Relaxed structures: 4H SiC(11-20) on P21/c TaON(100)

1 cell of SiC(11-20) on 2 of TaON(100), with [1-100] along [001]; the film is strained by +0.0% and −2.8% in the plane and +0.8% along its normal. The learned potential PET-MAD placed the film on the substrate, for up to three pairs of terminations. DFT then relaxed up to 6 Å on each side of the interface, with the rest of the substrate held and the rest of the film rigid, and the same atoms of each slab alone.

The strained slab of 4H SiC(11-20) alone (48 C and 48 Si atoms), relaxed in r2SCAN+rVV10:
96
Lattice="0 5.1739 0 -10.0627 0 0 0 0 30.24" pbc="T T F"
C -7.827 1.328 6.545
C -2.795 1.323 6.545
C -5.338 3.077 6.632
C -0.307 4.747 6.632
Si -9.566 1.141 6.787
Si -4.535 1.509 6.787
Si -7.07 2.903 6.828
Si -2.038 4.921 6.828
Si -7.176 0.496 8.08
C -5.295 0.496 8.13
Si -2.144 2.154 8.08
C -0.263 2.155 8.13
Si -9.698 3.888 8.115
C -7.823 3.935 8.147
Si -4.666 3.937 8.115
C -2.792 3.889 8.147
Si -9.679 1.3 9.707
C -7.798 1.324 9.686
Si -4.647 1.349 9.707
C -2.766 1.327 9.687
Si -7.166 3.072 9.711
C -5.279 3.095 9.701
C -0.248 4.728 9.702
Si -2.135 4.753 9.712
Si -7.17 0.486 11.24
C -5.282 0.496 11.245
Si -2.138 2.164 11.241
C -0.251 2.154 11.246
Si -9.685 3.898 11.249
Si -4.654 3.926 11.248
C -7.805 3.916 11.251
C -2.774 3.908 11.252
Si -9.683 1.314 12.796
C -7.804 1.323 12.797
Si -4.652 1.337 12.795
C -2.772 1.327 12.798
Si -7.167 3.068 12.796
C -5.281 3.08 12.796
C -0.249 4.742 12.796
Si -2.136 4.756 12.797
Si -7.167 0.481 14.346
C -5.281 0.493 14.345
Si -2.136 2.17 14.347
C -0.249 2.155 14.346
Si -9.683 3.901 14.346
C -7.804 3.91 14.346
Si -4.652 3.924 14.345
C -2.772 3.913 14.347
Si -9.683 1.314 15.895
C -7.804 1.323 15.896
Si -4.652 1.337 15.894
C -2.772 1.327 15.896
Si -7.167 3.068 15.895
C -5.281 3.08 15.894
C -0.249 4.742 15.895
Si -2.136 4.756 15.896
Si -7.167 0.481 17.445
C -5.281 0.493 17.444
Si -2.136 2.17 17.445
C -0.249 2.155 17.445
Si -9.683 3.901 17.444
C -7.804 3.91 17.445
Si -4.652 3.924 17.444
C -2.772 3.913 17.446
Si -9.684 1.309 18.991
C -7.805 1.33 18.988
Si -4.653 1.341 18.99
C -2.774 1.322 18.989
Si -7.167 3.074 18.998
C -5.281 3.086 18.991
C -0.251 4.739 18.992
Si -2.136 4.751 18.997
Si -7.166 0.489 20.522
C -5.28 0.512 20.54
C -0.248 2.139 20.54
Si -2.133 2.163 20.522
Si -9.683 3.885 20.525
Si -4.652 3.94 20.525
C -7.802 3.914 20.552
C -2.769 3.912 20.552
Si -9.693 1.29 22.122
C -2.79 1.298 22.094
C -7.822 1.352 22.095
Si -4.662 1.36 22.122
Si -7.17 3.083 22.144
C -5.295 3.089 22.098
Si -2.139 4.742 22.145
C -0.263 4.736 22.099
Si -7.059 0.308 23.399
Si -2.028 2.341 23.402
Si -9.554 3.706 23.426
Si -4.524 4.117 23.425
C -5.331 0.501 23.597
C -0.3 2.147 23.599
C -7.828 3.925 23.67
C -2.798 3.898 23.672
